Relaxed structures: Fm-3m Co(111) on Pnnm OsSb2(010)

7 cells of Co(111) on 2 of OsSb2(010), with [12-3] along [001]; the film is strained by +4.9% and −1.5% in the plane and −1.8% along its normal. The learned potential PET-MAD placed the film on the substrate, for up to three pairs of terminations. DFT then relaxed up to 6 Å on each side of the interface, with the rest of the substrate held and the rest of the film rigid, and the same atoms of each slab alone.

The interface (42 Co, 14 Os and 28 Sb atoms), relaxed in r2SCAN+rVV10:
84
Lattice="-6.4512 0 0 -3.2256 -5.95 0 0 0 48" pbc="T T F"
Sb -4.842 -1.802 7.144
Sb -1.617 -1.802 7.144
Os -6.453 -0.086 8.38
Os -3.227 -0.086 8.38
Sb -8.066 -4.049 9.099
Sb -4.84 -4.049 9.099
Sb -6.453 -1.1 10.675
Sb -3.228 -1.1 10.675
Os -8.067 -2.993 11.578
Os -4.841 -2.993 11.578
Sb -6.451 -4.871 12.532
Sb -3.226 -4.871 12.532
Sb -4.838 -1.896 13.987
Sb -1.613 -1.896 13.987
Os -3.226 0 14.935
Os 0 0 14.935
Sb -8.064 -4.054 15.883
Sb -4.838 -4.054 15.883
Sb -6.451 -1.079 17.339
Sb -3.226 -1.079 17.339
Os -4.838 -2.975 18.287
Os -1.613 -2.975 18.287
Sb -6.451 -4.871 19.235
Sb -3.226 -4.871 19.235
Sb -4.838 -1.896 20.69
Sb -1.613 -1.896 20.69
Os -3.226 0 21.639
Os 0 0 21.639
Sb -8.064 -4.054 22.587
Sb -4.838 -4.054 22.587
Sb -6.451 -1.079 24.042
Sb -3.226 -1.079 24.042
Os -8.047 -2.97 24.984
Os -4.829 -2.935 24.987
Sb -3.222 -4.852 25.941
Sb -6.408 -4.862 25.952
Sb -1.564 -1.786 27.308
Sb -4.794 -1.635 27.296
Os -3.277 -5.903 28.424
Os -6.276 -5.94 28.453
Sb -8.012 -4.002 28.977
Sb -4.806 -3.824 28.982
Co -7.849 -5.923 30.863
Co -2.776 -1.551 30.853
Co -0.473 -0.772 30.868
Co -5.597 -5.077 31.027
Co -3.22 -4.145 30.981
Co -5.079 -2.388 31.052
Co -7.34 -3.199 31.156
Co -9.261 -5.534 32.899
Co -4.657 -3.823 32.938
Co -4.168 -1.228 32.928
Co -1.878 -0.446 32.929
Co -6.963 -4.694 32.965
Co -2.372 -2.952 32.959
Co -6.47 -2.074 33.01
Co -4.237 -5.191 34.94
Co -8.396 -4.339 34.946
Co -6.089 -3.494 34.959
Co -3.792 -2.632 34.951
Co -1.476 -1.786 34.967
Co -5.607 -0.92 34.959
Co -3.307 -0.093 34.959
Co -7.993 -5.718 36.955
Co -5.689 -4.868 36.955
Co -3.385 -4.018 36.955
Co -7.532 -3.168 36.955
Co -5.228 -2.318 36.955
Co -2.924 -1.468 36.955
Co -0.62 -0.618 36.955
Co -9.375 -5.434 38.94
Co -7.071 -4.584 38.94
Co -4.767 -3.734 38.94
Co -2.463 -2.884 38.94
Co -6.611 -2.034 38.94
Co -4.307 -1.184 38.94
Co -2.002 -0.334 38.94
Co -4.306 -5.151 40.925
Co -8.454 -4.301 40.925
Co -6.15 -3.451 40.925
Co -3.846 -2.601 40.925
Co -1.542 -1.751 40.925
Co -5.689 -0.901 40.925
Co -3.385 -0.051 40.925

The slab of Pnnm OsSb2(010) alone (14 Os and 28 Sb atoms), relaxed in r2SCAN+rVV10:
42
Lattice="-6.4512 0 0 -3.2256 -5.95 0 0 0 35.84" pbc="T T F"
Sb -4.842 -1.802 6.785
Sb -1.617 -1.802 6.785
Os -6.453 -0.086 8.021
Os -3.227 -0.086 8.021
Sb -8.066 -4.049 8.739
Sb -4.84 -4.049 8.739
Sb -6.453 -1.1 10.316
Sb -3.228 -1.1 10.316
Os -8.067 -2.993 11.219
Os -4.841 -2.993 11.219
Sb -6.451 -4.871 12.173
Sb -3.226 -4.871 12.173
Sb -4.838 -1.896 13.628
Sb -1.613 -1.896 13.628
Os -3.226 0 14.576
Os 0 0 14.576
Sb -8.064 -4.054 15.524
Sb -4.838 -4.054 15.524
Sb -6.451 -1.079 16.98
Sb -3.226 -1.079 16.98
Os -4.838 -2.975 17.928
Os -1.613 -2.975 17.928
Sb -6.451 -4.871 18.876
Sb -3.226 -4.871 18.876
Sb -4.838 -1.896 20.331
Sb -1.613 -1.896 20.331
Os -3.226 0 21.279
Os 0 0 21.279
Sb -8.064 -4.054 22.227
Sb -4.838 -4.054 22.227
Sb -6.451 -1.079 23.683
Sb -3.226 -1.079 23.683
Os -4.838 -2.962 24.636
Os -1.613 -2.962 24.636
Sb -6.451 -4.849 25.557
Sb -3.226 -4.849 25.557
Sb -4.839 -1.897 27.082
Sb -1.613 -1.897 27.082
Os -6.452 -5.875 27.844
Os -3.226 -5.875 27.844
Sb -8.065 -4.114 29.044
Sb -4.839 -4.114 29.044

The strained slab of Fm-3m Co(111) alone (42 Co atoms), relaxed in r2SCAN+rVV10:
42
Lattice="-6.4512 0 0 -3.2256 -5.95 0 0 0 23.04" pbc="T T F"
Co -7.792 -5.795 6.576
Co -5.488 -4.945 6.576
Co -3.184 -4.095 6.576
Co -7.331 -3.245 6.576
Co -5.027 -2.395 6.576
Co -2.723 -1.545 6.576
Co -0.419 -0.695 6.576
Co -9.208 -5.497 8.496
Co -6.904 -4.647 8.496
Co -4.6 -3.797 8.496
Co -2.296 -2.947 8.496
Co -6.443 -2.097 8.496
Co -4.139 -1.247 8.496
Co -1.835 -0.397 8.496
Co -4.159 -5.204 10.519
Co -8.306 -4.354 10.519
Co -6.002 -3.504 10.519
Co -3.698 -2.654 10.519
Co -1.394 -1.804 10.519
Co -5.541 -0.954 10.519
Co -3.237 -0.104 10.519
Co -7.859 -5.763 12.513
Co -5.555 -4.912 12.513
Co -3.251 -4.062 12.513
Co -7.398 -3.212 12.513
Co -5.094 -2.362 12.513
Co -2.79 -1.512 12.513
Co -0.486 -0.662 12.513
Co -9.241 -5.479 14.498
Co -6.937 -4.629 14.498
Co -4.633 -3.779 14.498
Co -2.329 -2.929 14.498
Co -6.476 -2.079 14.498
Co -4.173 -1.229 14.498
Co -1.868 -0.379 14.498
Co -4.173 -5.196 16.483
Co -8.32 -4.346 16.483
Co -6.016 -3.496 16.483
Co -3.712 -2.646 16.483
Co -1.408 -1.796 16.483
Co -5.555 -0.946 16.483
Co -3.251 -0.096 16.483
